Relaxed surfaces of IrSiS (P21/c)

Miller indices refer to the conventional cell with roughly a = 5.8 Å, b = 5.9 Å, c = 5.9 Å, beta = 111.9°. A slab's termination, or an adsorbate's site, needn't be the most stable one. Unless it was free, the lattice is the bulk crystal's, which may come from another functional.

A (100) slab (8 Ir, 8 S and 8 Si atoms), relaxed in r2SCAN:
24
Lattice="5.8968 0 0 0 5.954 0 0 0 23.4668" pbc="T T F"
S 0.613 0.724 7.145
S 2.336 3.701 7.145
Ir 0.035 2.928 7.846
Ir 2.913 5.905 7.846
Si 3.719 2.218 8.1
Si 5.126 5.195 8.1
Si 0.755 2.32 9.924
Si 2.193 5.297 9.924
Ir 2.918 1.539 10.263
Ir 0.03 4.516 10.263
S 5.226 0.859 10.858
S 3.619 3.836 10.858
S 2.278 1.597 12.609
S 0.671 4.574 12.609
Ir 5.866 0.918 13.204
Ir 2.979 3.894 13.204
Si 3.704 0.136 13.543
Si 5.141 3.113 13.543
Si 0.771 0.238 15.367
Si 2.178 3.215 15.367
Ir 5.862 2.505 15.621
Ir 2.983 5.482 15.621
S 3.561 1.732 16.321
S 5.284 4.709 16.321
